Relaxed structures from a DFT study of interstitial H in amorphous In-Ga-Sn-Zn oxide (In:Ga:Sn:Zn = 2:1:1:2)

They can include metastable forms and reference structures, such as a clean host or a free molecule. Learned potentials proposed many of the starting structures, and made any amorphous part.

A periodic cell (Ga10HIn20O85Sn10Zn20, charge +1), relaxed in r2SCAN:
146
Lattice="12.0614 0 0 0 12.0614 0 0 0 12.0614" pbc="T T T"
O 9.067 0.171 0.013
O 5.09 10.473 0.038
O 2.022 2.836 0.144
O 10.27 9.525 0.099
In 5.417 1.645 0.169
O 7.229 2.685 0.186
Sn 0.201 10.179 0.232
O 0.573 8.111 0.285
O 3.57 0.584 0.571
O 2.864 5.657 0.585
O 3.747 8.157 0.725
O 11.263 2.986 0.872
Ga 2.127 7.383 0.938
In 1.073 4.47 0.988
O 6.633 7.95 1.013
Zn 6.719 10.096 0.956
O 6.474 5.121 1.176
Zn 11.533 1.132 1.473
O 6.137 0.277 1.721
O 4.65 3.015 1.727
Zn 4.565 4.972 1.68
Zn 8.257 0.219 1.846
Sn 2.837 2.073 1.871
O 9.894 7.36 1.936
Zn 4.284 11.118 1.858
In 7.91 6.464 2.005
Ga 5.028 8.043 2.013
Zn 7.215 3.411 2.115
Ga 10.403 3.952 2.15
Zn 9.595 9.306 2.061
O 12.036 10.024 2.248
O 11.723 5.22 2.349
O 7.954 10.324 2.317
O 8.763 4.584 2.385
O 1.179 1.045 2.474
O 1.669 7.382 2.731
O 10.102 0.54 2.767
O 2.093 3.778 2.76
O 5.183 9.558 3.025
O 4.453 6.573 3.063
O 3.743 0.722 3.212
O 7.767 1.764 3.266
O 2.607 10.409 3.273
Ga 1.266 9.147 3.391
In 11.357 6.788 3.583
Zn 10.892 11.041 3.566
In 5.835 0.814 3.734
O 10.713 3.087 3.779
O 7.248 7.267 3.837
H 5.285 3.956 3.951
Sn 1.956 0.11 4.097
O 6.121 4.436 4.087
O 9.562 9.687 4.073
Ga 9.466 1.691 4.16
Ga 2.581 6.588 4.297
In 7.358 9.477 4.325
In 0.765 3.629 4.376
O 12.018 8.496 4.548
Sn 5.661 6.394 4.813
O 0.975 5.75 4.851
O 0.289 11.306 4.852
O 1.751 1.902 5.045
O 2.569 8.347 5.001
O 5.946 11.127 5.041
In 4.126 9.817 5.05
O 5.158 2.136 5.201
O 10.085 6.088 5.168
Zn 9.871 4.176 5.311
O 3.808 5.676 5.426
O 5.606 8.265 5.649
O 10.283 0.993 5.729
O 8.564 2.854 5.68
Zn 10.371 9.059 5.664
O 2.995 11.63 5.825
In 6.574 3.397 6.04
O 11.678 3.813 6.168
In 3.401 1.845 6.298
Zn 8.531 6.786 6.348
Zn 1.147 8.396 6.306
O 8.33 8.766 6.316
O 6.839 5.619 6.411
Ga 11.625 11.977 6.398
O 8.175 11.668 6.567
In 11.587 5.904 6.855
Zn 6.167 11.976 6.866
O 11.351 8 7.046
O 10.667 10.544 7.11
Sn 8.949 1.299 7.303
O 2.187 3.202 7.429
In 3.12 5.088 7.42
O 3.886 9.454 7.368
O 6.988 1.782 7.518
O 5.035 3.909 7.621
O 1.634 6.651 7.626
Ga 8.49 10.169 7.569
O 0.418 0.828 7.725
O 4.471 0.746 7.754
O 9.486 5.867 7.827
In 5.698 8.505 7.81
Sn 0.15 2.878 7.918
O 1.334 9.672 7.994
In 2.902 11.273 7.981
O 10.126 2.621 8.182
O 4.487 6.554 8.266
O 6.623 10.428 8.263
Zn 2.808 8.149 8.383
Sn 6.215 5.493 8.478
O 11.824 4.784 8.629
Sn 11.472 9.342 8.605
O 7.233 7.261 8.692
Zn 9.271 4.257 8.88
In 5.519 2.216 8.975
O 9.348 9.366 9.057
O 7.235 3.965 9.249
Zn 9.315 7.216 9.216
O 9.061 0.283 9.307
In 0.862 6.168 9.745
O 2.503 4.628 9.755
O 11.334 7.659 9.803
O 3.901 10.951 9.831
O 2.211 0.867 9.852
O 0.375 2.578 9.957
O 5.321 8.731 10.022
Zn 0.229 0.575 10.101
O 11.474 10.729 10.082
O 2.558 7.5 10.238
Sn 5.903 10.767 10.198
O 6.347 0.71 10.412
Ga 2.412 2.764 10.381
O 4.339 2.713 10.591
O 5.863 5.799 10.604
In 3.832 5.895 10.719
Sn 9.43 10.778 10.702
In 8.455 1.704 10.812
O 9.298 3.637 10.755
In 6.92 7.724 10.947
Zn 11.181 3.63 11.023
O 8.799 6.778 11.129
Zn 3.637 9.127 11.094
O 7.59 9.946 11.083
Ga 2.878 11.841 11.153
Zn 7.273 4.487 11.391
O 11.955 5.453 11.531
O 2.093 10.282 11.683
O 0.035 0.096 12.043
In 10.72 7.239 11.956

A periodic cell (Ga10HIn20O85Sn10Zn20, charge +1), relaxed in HSE06:
146
Lattice="12.0614 0 0 0 12.0614 0 0 0 12.0614" pbc="T T T"
O 9.04 0.148 0.006
O 5.112 10.475 0.028
O 10.281 9.531 0.088
In 5.406 1.639 0.167
O 7.21 2.67 0.171
O 2.022 2.838 0.152
Sn 0.199 10.18 0.233
O 0.571 8.119 0.298
O 3.572 0.583 0.565
O 2.85 5.658 0.593
O 3.748 8.145 0.719
O 11.275 3.001 0.888
Ga 2.125 7.386 0.943
Zn 6.75 10.048 0.92
In 1.071 4.468 0.99
O 6.627 7.932 0.997
O 6.482 5.113 1.173
Zn 11.548 1.14 1.477
O 6.13 0.294 1.736
O 4.626 3.008 1.718
Zn 4.575 4.963 1.699
Zn 4.34 11.137 1.849
Zn 8.252 0.203 1.855
Sn 2.83 2.063 1.871
O 9.882 7.355 1.932
In 7.905 6.458 2.008
Ga 5.027 8.04 2.008
Zn 7.244 3.398 2.093
Zn 9.605 9.299 2.066
Ga 10.42 3.968 2.164
O 12.033 10.031 2.242
O 11.721 5.254 2.326
O 7.947 10.306 2.312
O 8.773 4.586 2.361
O 1.198 1.018 2.472
O 1.694 7.403 2.737
O 10.099 0.556 2.768
O 2.06 3.749 2.755
O 5.171 9.555 3.013
O 4.471 6.573 3.061
O 3.746 0.719 3.21
O 7.763 1.764 3.274
O 2.595 10.402 3.313
Ga 1.252 9.151 3.386
In 11.354 6.774 3.602
Zn 10.898 11.061 3.57
In 5.83 0.822 3.742
O 10.72 3.101 3.79
O 7.232 7.274 3.823
H 5.277 3.964 3.976
Sn 1.968 0.106 4.102
O 6.106 4.445 4.114
O 9.56 9.709 4.07
Ga 9.461 1.703 4.158
Ga 2.575 6.602 4.308
In 7.365 9.475 4.316
In 0.782 3.624 4.397
O 12.011 8.489 4.536
O 0.978 5.744 4.832
Sn 5.657 6.402 4.814
O 0.291 11.339 4.855
O 1.779 1.901 5.032
O 2.573 8.344 5.02
In 4.128 9.808 5.029
O 5.957 11.121 5.026
O 5.165 2.127 5.22
O 10.093 6.083 5.184
Zn 9.889 4.163 5.34
O 3.809 5.688 5.421
O 5.608 8.265 5.645
O 10.253 0.989 5.727
O 8.551 2.861 5.686
Zn 10.373 9.077 5.664
O 3.006 11.624 5.829
In 6.57 3.4 6.048
O 11.701 3.827 6.177
In 3.4 1.839 6.304
Zn 1.143 8.403 6.308
O 8.338 8.772 6.309
O 6.826 5.625 6.414
Zn 8.526 6.784 6.369
Ga 11.616 11.999 6.397
O 8.176 11.676 6.602
In 11.576 5.913 6.874
Zn 6.172 11.974 6.861
O 11.358 8.004 7.048
O 10.692 10.546 7.105
Sn 8.944 1.309 7.309
O 2.191 3.215 7.407
In 3.123 5.089 7.409
O 3.891 9.431 7.364
O 6.993 1.798 7.534
O 5.043 3.909 7.629
O 1.633 6.634 7.626
Ga 8.48 10.163 7.573
O 4.468 0.743 7.75
O 0.4 0.865 7.71
O 9.489 5.872 7.844
In 5.695 8.501 7.807
Sn 0.153 2.892 7.925
O 1.343 9.669 7.999
In 2.939 11.233 7.965
O 10.124 2.634 8.151
O 4.482 6.549 8.246
O 6.615 10.416 8.261
Zn 2.809 8.123 8.383
Sn 6.197 5.499 8.475
O 11.832 4.79 8.628
Sn 11.482 9.351 8.599
O 7.213 7.258 8.683
Zn 9.252 4.246 8.885
In 5.507 2.203 8.972
O 9.36 9.377 9.045
Zn 9.331 7.233 9.22
O 9.066 0.29 9.316
O 7.223 4.001 9.266
In 0.862 6.164 9.747
O 2.503 4.62 9.766
O 11.356 7.674 9.798
O 3.907 10.953 9.827
O 2.208 0.874 9.872
O 0.375 2.585 9.952
O 5.327 8.735 10.02
Zn 0.232 0.578 10.106
O 11.466 10.73 10.069
O 2.557 7.484 10.242
Sn 5.907 10.76 10.194
O 6.334 0.698 10.406
Ga 2.412 2.76 10.395
O 4.343 2.696 10.585
O 5.828 5.813 10.598
O 9.3 3.588 10.745
In 3.81 5.886 10.735
Sn 9.438 10.777 10.694
In 8.444 1.682 10.82
In 6.915 7.713 10.931
Zn 11.177 3.63 11.034
O 8.811 6.816 11.117
Zn 3.642 9.13 11.102
O 7.599 9.939 11.055
Ga 2.885 11.837 11.148
Zn 7.217 4.466 11.377
O 11.957 5.46 11.53
O 2.08 10.288 11.673
O 0.001 0.082 12.042
In 10.725 7.247 11.956

A periodic cell (Ga10HIn20O85Sn10Zn20, charge -1), relaxed in r2SCAN:
146
Lattice="12.0614 0 0 0 12.0614 0 0 0 12.0614" pbc="T T T"
O 5.037 10.422 0.018
In 5.421 1.6 0.121
O 7.231 2.659 0.137
O 2.059 2.788 0.077
O 10.249 9.518 0.087
Sn 0.18 10.186 0.223
O 0.547 8.147 0.258
O 2.613 5.696 0.533
O 3.57 0.525 0.573
O 3.787 7.974 0.568
O 11.275 2.983 0.891
In 1.07 4.4 0.947
Ga 2.076 7.398 0.928
O 6.649 7.914 1.04
Zn 6.613 10.17 1.056
O 6.595 5.06 1.23
Zn 11.571 1.135 1.472
O 6.248 0.237 1.6
O 4.696 2.884 1.72
Zn 8.326 0.186 1.813
Sn 2.838 2.045 1.824
Zn 3.981 10.934 1.757
Ga 5.003 7.962 1.938
Zn 7.423 3.342 2.033
O 9.921 7.364 1.968
In 7.96 6.452 2.059
Zn 9.648 9.31 2.086
Ga 10.5 3.961 2.215
O 11.917 10.004 2.237
O 11.769 5.271 2.286
O 7.976 10.293 2.319
Zn 4.991 4.669 2.38
O 1.175 1.073 2.523
O 8.861 4.58 2.479
O 2.117 3.722 2.744
O 1.692 7.477 2.718
O 10.131 0.567 2.756
O 5.006 9.53 2.889
O 4.46 6.565 3.074
O 2.482 10.489 3.09
O 3.72 0.774 3.242
O 7.812 1.76 3.204
Ga 1.213 9.194 3.386
In 5.828 0.784 3.564
In 11.423 6.748 3.616
Zn 10.896 11.091 3.601
O 10.833 3.082 3.827
O 7.318 7.322 3.858
Sn 1.97 0.112 4.133
Ga 9.492 1.73 4.144
O 6.058 4.554 4.108
O 9.584 9.746 4.114
Ga 2.64 6.682 4.275
In 7.443 9.487 4.371
In 0.944 3.604 4.458
O 11.998 8.492 4.551
O 1.064 5.762 4.776
Sn 5.725 6.422 4.845
O 2.532 8.482 4.935
O 6.005 11.081 4.889
O 0.308 11.25 4.883
In 4.199 9.801 5.019
O 1.616 1.757 5.248
O 10.152 6.07 5.217
O 5.404 1.8 5.325
Zn 9.984 4.149 5.355
O 3.848 6.019 5.54
O 8.602 2.865 5.605
H 3.16 3.762 5.599
O 5.704 8.334 5.633
O 10.279 0.962 5.704
Zn 10.382 9.063 5.688
O 3.055 11.509 5.76
In 6.573 3.449 5.855
O 11.815 3.85 6.223
In 3.444 2.044 6.28
Zn 1.164 8.475 6.294
Zn 8.565 6.779 6.375
O 8.385 8.768 6.356
Ga 11.628 11.972 6.407
O 6.886 5.643 6.464
Zn 6.127 0.152 6.608
O 8.114 11.703 6.552
In 11.61 5.92 6.939
O 11.389 8.015 7.051
O 10.64 10.552 7.126
Sn 8.952 1.314 7.275
In 3.128 5.013 7.365
O 3.898 9.401 7.361
O 7.05 1.906 7.525
O 5.061 3.909 7.591
O 1.629 6.578 7.607
Ga 8.459 10.213 7.586
O 4.45 0.78 7.685
O 0.265 0.809 7.818
In 5.731 8.501 7.812
O 2.206 3.05 7.881
O 9.514 5.887 7.861
In 2.959 11.256 7.921
Sn 0.135 2.866 7.994
O 1.33 9.706 7.958
O 10.093 2.681 8.122
O 4.49 6.558 8.234
Zn 2.864 8.042 8.313
O 6.637 10.406 8.273
Sn 6.183 5.495 8.497
Sn 11.482 9.348 8.608
O 11.805 4.776 8.705
O 7.24 7.25 8.732
In 5.536 2.209 8.932
Zn 9.238 4.28 8.903
O 9.345 9.378 9.065
Zn 9.307 7.239 9.242
O 9.083 0.27 9.273
O 7.21 4.008 9.327
O 2.174 0.822 9.818
O 2.541 4.699 9.841
In 0.89 6.158 9.791
O 11.343 7.664 9.795
O 3.895 10.948 9.81
O 0.317 2.549 10.019
O 5.326 8.721 10.012
Zn 0.203 0.554 10.073
O 11.486 10.705 10.111
Ga 2.413 2.776 10.237
O 2.549 7.539 10.181
Sn 5.9 10.74 10.188
O 6.364 0.679 10.378
O 4.334 2.627 10.538
O 5.825 5.829 10.647
O 9.295 3.607 10.746
Sn 9.412 10.754 10.699
In 8.457 1.688 10.768
In 3.811 5.958 10.901
Zn 11.156 3.653 11.034
In 6.912 7.735 10.984
Zn 3.603 9.117 11.028
O 8.8 6.797 11.144
O 7.571 9.96 11.119
Ga 2.852 11.84 11.125
Zn 7.198 4.483 11.395
O 11.887 5.456 11.527
O 2.128 10.284 11.786
O 0.081 0.099 12.049
O 9.125 0.183 12.043
In 10.711 7.229 11.972

A periodic cell (Ga10HIn20O85Sn10Zn20, charge -1), relaxed in HSE06:
146
Lattice="12.0614 0 0 0 12.0614 0 0 0 12.0614" pbc="T T T"
In 5.415 1.581 0.137
O 7.21 2.649 0.126
O 10.254 9.532 0.064
O 2.052 2.803 0.154
Sn 0.17 10.198 0.206
O 0.536 8.167 0.255
O 2.603 5.705 0.534
O 3.564 0.531 0.582
O 3.759 8.004 0.601
O 11.298 3 0.919
Ga 2.06 7.406 0.917
In 1.069 4.421 0.995
O 6.627 7.904 1.031
Zn 6.613 10.162 1.038
O 6.588 5.057 1.245
Zn 11.598 1.143 1.481
O 6.25 0.224 1.601
O 4.688 2.873 1.731
Zn 8.348 0.166 1.817
Zn 3.971 10.931 1.756
Sn 2.847 2.038 1.867
Ga 4.993 7.951 1.945
Zn 7.449 3.323 2.015
O 9.905 7.357 1.956
In 7.953 6.452 2.057
Zn 9.667 9.305 2.078
Ga 10.504 3.968 2.233
O 11.904 10.003 2.217
O 11.756 5.289 2.302
O 7.979 10.273 2.308
Zn 5.009 4.649 2.412
O 8.861 4.582 2.446
O 1.201 1.043 2.528
O 1.683 7.468 2.708
O 10.148 0.569 2.764
O 2.091 3.699 2.773
O 4.99 9.524 2.881
O 4.456 6.564 3.092
O 2.456 10.482 3.065
O 7.829 1.741 3.192
O 3.737 0.758 3.262
Ga 1.203 9.181 3.358
In 5.853 0.741 3.562
In 11.425 6.737 3.647
Zn 10.915 11.094 3.607
O 10.821 3.086 3.84
O 7.288 7.324 3.842
Sn 1.983 0.085 4.136
Ga 9.493 1.724 4.149
O 6.059 4.554 4.139
O 9.59 9.751 4.108
Ga 2.64 6.677 4.266
In 7.47 9.472 4.357
In 0.942 3.587 4.493
O 12.001 8.491 4.538
O 1.081 5.744 4.769
Sn 5.72 6.413 4.856
O 2.542 8.469 4.919
O 6.038 11.037 4.874
O 0.313 11.269 4.898
In 4.224 9.76 4.989
O 1.632 1.731 5.235
O 10.15 6.071 5.231
O 5.489 1.743 5.326
H 3.382 3.689 5.404
Zn 9.98 4.14 5.379
O 3.841 5.999 5.536
O 8.585 2.86 5.614
O 5.697 8.303 5.648
O 10.261 0.962 5.717
Zn 10.391 9.095 5.694
O 3.078 11.436 5.725
In 6.567 3.441 5.872
In 3.47 2.081 6.223
O 11.797 3.876 6.225
Zn 1.17 8.485 6.282
O 8.389 8.781 6.349
Zn 8.557 6.784 6.398
Ga 11.636 12.006 6.418
O 6.876 5.644 6.474
Zn 6.142 0.17 6.582
O 8.112 11.721 6.59
In 11.588 5.938 6.961
O 11.395 8.029 7.048
O 10.672 10.568 7.128
Sn 8.945 1.331 7.29
In 3.132 5.048 7.341
O 3.897 9.355 7.364
O 4.407 0.804 7.645
O 7.054 1.929 7.574
O 5.068 3.908 7.604
O 1.619 6.584 7.618
Ga 8.436 10.213 7.59
O 2.169 3.176 7.679
O 0.281 0.854 7.819
In 5.72 8.488 7.82
O 9.507 5.902 7.882
In 3.008 11.209 7.863
Sn 0.151 2.904 7.994
O 1.342 9.707 7.956
O 10.105 2.692 8.099
O 4.482 6.537 8.242
Zn 2.843 8.033 8.34
O 6.62 10.387 8.273
Sn 6.177 5.495 8.498
Sn 11.493 9.361 8.601
O 11.792 4.796 8.707
O 7.212 7.251 8.734
In 5.488 2.189 8.928
Zn 9.237 4.273 8.918
O 9.35 9.398 9.051
Zn 9.31 7.266 9.248
O 9.073 0.276 9.279
O 7.215 4.057 9.357
In 0.877 6.146 9.801
O 11.359 7.684 9.785
O 3.897 10.973 9.773
O 2.198 0.894 9.883
O 2.512 4.651 9.869
O 0.345 2.584 10.011
O 5.315 8.728 10.018
Zn 0.226 0.576 10.065
O 11.479 10.716 10.094
O 2.542 7.503 10.203
Sn 5.893 10.737 10.18
O 6.332 0.672 10.372
Ga 2.413 2.777 10.368
O 4.355 2.647 10.569
O 9.32 3.546 10.735
O 5.785 5.848 10.654
Sn 9.41 10.759 10.686
In 8.437 1.676 10.768
In 3.782 5.92 10.893
In 6.897 7.736 10.981
Zn 3.605 9.112 11.045
Zn 11.167 3.648 11.06
O 8.801 6.85 11.137
O 7.565 9.964 11.096
Ga 2.879 11.839 11.118
Zn 7.095 4.466 11.401
O 11.887 5.469 11.544
O 2.105 10.296 11.734
O 0.046 0.098 12.039
O 9.096 0.17 12.028
In 10.708 7.244 11.969
O 5.026 10.44 12.059

A periodic cell (Ga10HIn20O85Sn10Zn20, charge +1), relaxed in r2SCAN:
146
Lattice="12.0614 0 0 0 12.0614 0 0 0 12.0614" pbc="T T T"
O 5.117 10.424 0.013
O 10.249 9.521 0.051
In 5.492 1.655 0.163
O 7.278 2.707 0.192
O 2.086 2.839 0.176
Sn 0.172 10.222 0.167
O 0.543 8.187 0.25
O 3.636 0.575 0.527
O 2.584 5.736 0.511
O 3.758 8.069 0.645
O 11.278 3.003 0.861
Ga 2.069 7.444 0.932
Zn 6.764 10.041 0.926
In 1.072 4.437 0.985
O 6.688 5.155 1.05
H 5.768 5.423 0.97
O 6.608 7.9 1.024
Zn 11.517 1.138 1.458
O 6.204 0.234 1.687
Zn 8.243 0.188 1.823
Sn 2.897 2.001 1.838
Zn 4.378 11.125 1.793
O 4.824 2.792 1.951
In 8.031 6.552 2.038
O 10.03 7.356 1.952
Ga 4.976 8.077 2
Zn 9.723 9.332 2.095
Zn 7.11 3.488 2.237
Ga 10.405 3.921 2.17
O 11.883 10.094 2.204
O 8.782 4.614 2.313
O 8.005 10.264 2.284
O 1.173 1.101 2.469
O 11.867 5.027 2.529
O 10.03 0.612 2.732
O 1.601 7.47 2.725
O 2.398 3.735 2.9
O 5.129 9.633 2.959
O 3.71 0.6 3.184
O 4.399 6.791 3.208
O 7.688 1.812 3.328
Ga 1.105 9.219 3.314
O 2.49 10.376 3.347
Zn 4.315 3.913 3.625
In 11.474 6.746 3.6
Zn 10.804 11.164 3.618
In 5.773 0.879 3.674
O 10.678 3.075 3.806
O 7.342 7.345 3.832
O 6.167 4.555 3.983
Sn 1.908 0.119 4.105
O 9.559 9.766 4.118
Ga 9.392 1.735 4.168
In 0.782 3.678 4.349
Ga 2.669 6.648 4.258
In 7.378 9.526 4.328
O 12.009 8.52 4.557
O 1.067 5.779 4.831
Sn 5.732 6.426 4.761
O 0.226 11.356 4.859
O 4.927 2.357 5.027
In 4.106 9.82 5.003
O 5.914 11.191 5
O 1.69 1.913 5.052
O 2.658 8.279 5.134
O 10.134 6.106 5.156
Zn 9.895 4.198 5.336
O 3.843 5.466 5.295
O 5.661 8.314 5.592
O 10.235 1.013 5.717
O 8.538 2.917 5.681
Zn 10.375 9.062 5.667
O 2.96 11.658 5.826
In 6.516 3.477 5.896
O 11.71 3.865 6.172
In 3.332 1.832 6.327
Zn 8.549 6.798 6.313
Zn 1.163 8.416 6.291
O 8.341 8.78 6.336
O 6.849 5.654 6.407
Ga 11.578 12.016 6.419
O 8.162 11.688 6.549
Zn 6.158 11.954 6.849
In 11.601 5.932 6.894
O 11.378 8.025 7.037
O 10.654 10.562 7.13
Sn 8.891 1.35 7.271
O 3.933 9.476 7.34
O 6.916 1.818 7.402
In 3.131 5.089 7.356
O 2.174 3.207 7.459
O 5.025 3.924 7.61
O 1.627 6.604 7.63
Ga 8.534 10.206 7.56
O 4.471 0.753 7.727
O 0.373 0.858 7.749
O 9.504 5.904 7.803
In 5.755 8.523 7.753
Sn 0.139 2.907 7.931
O 1.354 9.674 7.985
In 2.926 11.238 7.961
O 10.105 2.64 8.148
O 4.509 6.614 8.079
Zn 2.887 8.092 8.314
O 6.649 10.446 8.251
Sn 6.172 5.508 8.463
Sn 11.498 9.344 8.602
O 11.79 4.791 8.674
O 7.233 7.251 8.711
Zn 9.275 4.283 8.827
In 5.524 2.233 8.948
O 9.364 9.368 9.051
O 7.24 3.998 9.223
Zn 9.289 7.237 9.203
O 9.052 0.291 9.277
O 2.521 4.621 9.777
In 0.888 6.16 9.773
O 11.34 7.653 9.78
O 3.901 10.955 9.821
O 2.221 0.893 9.853
O 0.38 2.599 9.974
O 5.32 8.736 9.974
Zn 0.232 0.6 10.064
O 11.492 10.737 10.081
O 2.59 7.494 10.176
Sn 5.905 10.757 10.179
O 6.364 0.708 10.383
Ga 2.438 2.773 10.38
O 4.37 2.703 10.601
O 5.795 5.794 10.591
O 9.304 3.634 10.706
Sn 9.414 10.77 10.671
In 8.466 1.691 10.809
In 3.78 5.87 10.873
In 6.877 7.702 10.934
Zn 11.177 3.674 11.001
Zn 3.62 9.111 11.046
O 8.773 6.761 11.132
O 7.588 9.926 11.06
Ga 2.883 11.844 11.132
Zn 7.454 4.476 11.289
O 11.896 5.471 11.559
O 2.106 10.3 11.716
In 10.71 7.276 11.905
O 0.058 0.141 12.021
O 9.092 0.157 12.054

A periodic cell (Ga10HIn20O85Sn10Zn20, charge +1), relaxed in HSE06:
146
Lattice="12.0614 0 0 0 12.0614 0 0 0 12.0614" pbc="T T T"
O 10.255 9.525 0.037
O 5.134 10.433 0.002
In 5.482 1.65 0.165
O 7.266 2.682 0.19
O 2.085 2.847 0.195
Sn 0.165 10.226 0.158
O 0.536 8.201 0.256
O 3.636 0.577 0.525
O 2.574 5.748 0.516
O 3.74 8.091 0.665
O 11.286 3.019 0.879
H 5.82 5.437 0.925
Ga 2.059 7.453 0.935
Zn 6.787 9.997 0.894
In 1.073 4.444 0.992
O 6.728 5.153 1.023
O 6.596 7.879 1.011
Zn 11.531 1.149 1.465
O 6.197 0.248 1.705
Zn 8.237 0.169 1.829
Sn 2.895 1.993 1.843
Zn 4.421 11.138 1.786
O 4.803 2.793 1.936
O 10.024 7.35 1.946
In 8.037 6.546 2.042
Ga 4.971 8.074 2.001
Zn 9.732 9.326 2.097
Zn 7.13 3.479 2.235
Ga 10.417 3.932 2.189
O 11.877 10.104 2.193
O 8.791 4.614 2.321
O 7.995 10.243 2.279
O 1.192 1.078 2.467
O 11.87 5.043 2.526
O 10.021 0.627 2.733
O 1.602 7.49 2.726
O 2.389 3.719 2.902
O 5.12 9.627 2.959
O 3.715 0.599 3.187
O 4.402 6.792 3.213
O 7.677 1.812 3.349
Ga 1.088 9.228 3.301
O 2.474 10.373 3.383
Zn 4.321 3.906 3.611
In 11.484 6.737 3.62
Zn 10.806 11.182 3.619
In 5.771 0.873 3.688
O 10.688 3.079 3.819
O 7.322 7.346 3.813
O 6.16 4.561 3.991
Sn 1.919 0.119 4.111
O 9.554 9.784 4.112
Ga 9.386 1.745 4.169
Ga 2.677 6.659 4.254
In 7.384 9.516 4.317
In 0.802 3.684 4.366
O 12.003 8.521 4.546
O 1.086 5.777 4.807
Sn 5.729 6.425 4.761
O 0.225 11.393 4.858
O 1.715 1.915 5.039
O 4.936 2.35 5.039
In 4.111 9.806 4.988
O 5.927 11.18 4.995
O 2.671 8.272 5.145
O 10.148 6.102 5.171
O 3.852 5.477 5.296
Zn 9.915 4.185 5.356
O 5.667 8.304 5.594
O 10.205 1.008 5.717
O 8.528 2.927 5.689
Zn 10.378 9.081 5.665
O 2.969 11.655 5.829
In 6.512 3.482 5.898
O 11.736 3.885 6.183
In 3.331 1.83 6.328
Zn 8.544 6.792 6.329
Zn 1.161 8.418 6.281
O 8.355 8.783 6.326
O 6.837 5.654 6.407
Ga 11.569 12.037 6.418
O 8.163 11.695 6.587
In 11.584 5.94 6.921
Zn 6.164 11.949 6.851
O 11.388 8.028 7.037
O 10.678 10.564 7.126
Sn 8.884 1.361 7.275
In 3.134 5.091 7.333
O 3.936 9.452 7.336
O 6.918 1.829 7.419
O 2.178 3.222 7.439
O 5.032 3.925 7.617
O 1.625 6.585 7.632
Ga 8.525 10.197 7.561
O 4.464 0.754 7.72
O 0.361 0.891 7.733
O 9.503 5.911 7.82
In 5.745 8.513 7.753
Sn 0.146 2.921 7.938
In 2.957 11.203 7.942
O 1.364 9.671 7.986
O 10.105 2.65 8.119
O 4.502 6.602 8.073
O 6.638 10.428 8.249
Zn 2.88 8.069 8.318
Sn 6.157 5.509 8.462
Sn 11.51 9.35 8.595
O 11.79 4.795 8.679
O 7.209 7.247 8.702
Zn 9.261 4.271 8.827
In 5.507 2.221 8.944
O 9.375 9.379 9.039
O 7.235 4.03 9.232
Zn 9.293 7.258 9.205
O 9.057 0.297 9.289
O 2.507 4.609 9.804
In 0.886 6.153 9.777
O 11.362 7.667 9.774
O 3.908 10.963 9.81
O 2.214 0.907 9.882
O 0.371 2.605 9.97
O 5.32 8.739 9.978
Zn 0.232 0.607 10.072
O 11.486 10.733 10.07
O 2.586 7.479 10.184
Sn 5.908 10.75 10.174
O 6.351 0.697 10.377
Ga 2.436 2.769 10.404
O 4.373 2.688 10.597
O 5.761 5.806 10.587
O 9.296 3.591 10.702
Sn 9.419 10.766 10.662
In 8.449 1.663 10.819
In 3.76 5.859 10.877
In 6.867 7.687 10.921
Zn 11.168 3.675 11.014
O 7.593 9.918 11.032
O 8.783 6.802 11.116
Zn 3.622 9.112 11.057
Ga 2.896 11.843 11.127
Zn 7.451 4.441 11.276
O 11.894 5.48 11.562
O 2.089 10.312 11.694
In 10.714 7.288 11.899
O 0.012 0.13 12.019
O 9.062 0.128 12.046
